Relaxed structures: P6/mmm NbAu2(10-11) on Pm-3m NiAl(110)

3 cells of NbAu2(10-11) on 6 of NiAl(110), with [01-1-1] along [2-21]; the film is strained by +1.7% and +0.3% in the plane and −0.9% along its normal. The learned potential PET-MAD placed the film on the substrate, for up to three pairs of terminations. DFT then relaxed up to 6 Å on each side of the interface, with the rest of the substrate held and the rest of the film rigid, and the same atoms of each slab alone.

The interface (36 Al, 36 Au, 18 Nb and 36 Ni atoms), relaxed in r2SCAN+rVV10:
126
Lattice="2.8572 8.0815 0 -8.5717 0 0 0 0 38.4" pbc="T T F"
Al -7.144 0.004 7.226
Al -4.286 0.004 7.226
Al -1.429 0.004 7.226
Al -4.286 4.044 7.226
Al -1.429 4.044 7.226
Al 1.428 4.044 7.226
Ni -5.715 2.023 7.364
Ni -2.857 2.023 7.364
Ni 0 2.023 7.364
Ni -5.715 6.063 7.364
Ni -2.857 6.063 7.364
Ni 0 6.063 7.364
Ni -5.715 0 9.341
Ni -2.858 0 9.341
Ni -0.001 0 9.341
Al -7.144 2.02 9.287
Al -4.287 2.02 9.287
Al -1.43 2.02 9.287
Ni -5.715 4.04 9.341
Ni -2.858 4.04 9.341
Ni -0.001 4.04 9.341
Al -4.287 6.061 9.287
Al -1.429 6.061 9.287
Al 1.428 6.061 9.287
Al -7.144 0 11.318
Al -4.286 0 11.318
Al -1.429 0 11.318
Ni -5.714 2.02 11.31
Ni -2.857 2.02 11.31
Ni 0 2.02 11.31
Al -4.286 4.041 11.318
Al -1.429 4.041 11.318
Al 1.428 4.041 11.318
Ni -5.714 6.061 11.31
Ni -2.857 6.061 11.31
Ni 0 6.061 11.31
Al -7.147 2.016 13.336
Al -4.289 2.011 13.344
Al -1.427 2.012 13.339
Ni -5.712 4.041 13.316
Ni -2.857 4.033 13.329
Ni -0.002 4.05 13.312
Al -4.281 6.059 13.331
Al -1.435 6.06 13.331
Al 1.429 6.058 13.336
Ni -2.854 8.072 13.34
Ni -0.002 8.065 13.347
Ni 2.849 8.076 13.343
Al -7.114 4.039 15.332
Al -4.279 4.028 15.343
Al -1.436 4.03 15.329
Ni -5.702 6.05 15.345
Ni -5.735 2.021 15.362
Ni -2.85 1.985 15.376
Ni 0 2.029 15.38
Ni -2.851 6.055 15.362
Ni -0.016 6.061 15.351
Al -4.315 8.08 15.357
Al -1.448 8.075 15.385
Al 1.433 8.068 15.372
Ni 0.022 4.098 17.206
Al -4.301 1.992 17.338
Ni -2.871 4.026 17.339
Al -4.245 6.047 17.349
Al 1.429 6.03 17.324
Ni -3.009 8.077 17.318
Al -1.434 1.964 17.371
Al -7.145 2.073 17.412
Ni -5.62 4.036 17.353
Al -1.463 6.065 17.396
Ni 0.026 8 17.366
Ni -5.706 8.05 17.44
Au -1.123 3.454 19.348
Au -4.445 0.503 19.402
Au -5.642 5.826 19.401
Au -1.73 0.782 19.724
Au -6.943 3.391 19.71
Nb -3.98 3.433 19.745
Au -2.878 6.145 19.698
Nb -7.466 0.546 19.774
Nb 0.045 6.194 19.802
Au -5.552 1.816 21.506
Au -1.761 4.542 21.645
Au 2.117 7.172 21.595
Nb 0.036 1.997 21.855
Nb -4.738 4.696 21.928
Nb -0.901 7.391 21.948
Au -2.94 2.158 22.157
Au 0.874 4.836 22.189
Au -3.854 7.551 22.239
Au -1.683 0.397 23.763
Au -6.433 3.066 23.756
Au -2.635 5.778 23.817
Nb -4.705 0.645 24.192
Nb -0.887 3.306 24.173
Nb -5.666 6.008 24.195
Au -7.693 0.811 24.509
Au -3.883 3.505 24.509
Au -0.073 6.198 24.509
Au -2.582 1.666 26.003
Au 1.228 4.359 26.003
Au -3.534 7.053 26.003
Nb -5.588 1.876 26.378
Nb -1.778 4.57 26.378
Nb 2.032 7.264 26.378
Au -0.035 2.104 26.724
Au -4.797 4.798 26.724
Au -0.988 7.492 26.724
Au -7.35 0.327 28.277
Au -3.541 3.021 28.277
Au 0.269 5.715 28.277
Nb -1.772 0.52 28.656
Nb -6.534 3.214 28.656
Nb -2.724 5.908 28.656
Au -4.768 0.715 28.95
Au -0.958 3.409 28.95
Au -5.72 6.102 28.95
Au 0.252 1.716 30.678
Nb -2.683 1.817 30.671
Au -4.511 4.41 30.678
Nb 1.126 4.511 30.671
Au -0.701 7.104 30.678
Nb -3.636 7.204 30.671
Au -5.654 1.988 31.218
Au -1.845 4.682 31.218
Au 1.965 7.376 31.218

The strained slab of P6/mmm NbAu2(10-11) alone (36 Au and 18 Nb atoms), relaxed in r2SCAN+rVV10:
54
Lattice="2.8572 8.0815 0 -8.5717 0 0 0 0 25.6" pbc="T T F"
Au -4.572 0.449 7.026
Au -0.792 3.179 7.022
Au -5.528 5.832 7.026
Nb -7.676 0.794 7.569
Au -1.959 0.808 7.581
Au -6.74 3.49 7.582
Nb -3.85 3.476 7.563
Au -2.922 6.195 7.609
Nb -0.052 6.162 7.563
Au -5.503 1.764 9.246
Au 2.114 7.15 9.245
Au -1.695 4.457 9.266
Nb 0.05 1.989 9.603
Nb -4.706 4.677 9.601
Nb -0.898 7.369 9.601
Au -2.95 2.185 9.968
Au 0.865 4.883 9.968
Au -3.903 7.579 9.965
Au -1.674 0.386 11.48
Au -6.436 3.081 11.48
Au -2.631 5.78 11.486
Nb -4.72 0.651 11.923
Nb -0.906 3.342 11.924
Nb -5.67 6.04 11.923
Au -7.702 0.83 12.233
Au -3.893 3.524 12.233
Au -0.083 6.217 12.233
Au -2.592 1.685 13.726
Au 1.218 4.379 13.726
Au -3.544 7.072 13.726
Nb -5.597 1.895 14.101
Nb -1.787 4.589 14.101
Nb 2.022 7.283 14.101
Au -0.045 2.123 14.447
Au -4.807 4.817 14.447
Au -0.997 7.511 14.447
Au -7.36 0.346 16
Au -3.55 3.04 16
Au 0.259 5.734 16
Nb -1.781 0.539 16.38
Nb -6.543 3.233 16.38
Nb -2.734 5.927 16.38
Au -4.777 0.734 16.673
Au -0.968 3.428 16.673
Au -5.73 6.122 16.673
Au 0.242 1.735 18.401
Nb -2.693 1.836 18.395
Au -4.52 4.429 18.401
Nb 1.117 4.53 18.395
Au -0.71 7.123 18.401
Nb -3.645 7.223 18.395
Au -5.664 2.008 18.941
Au -1.854 4.701 18.941
Au 1.955 7.395 18.941
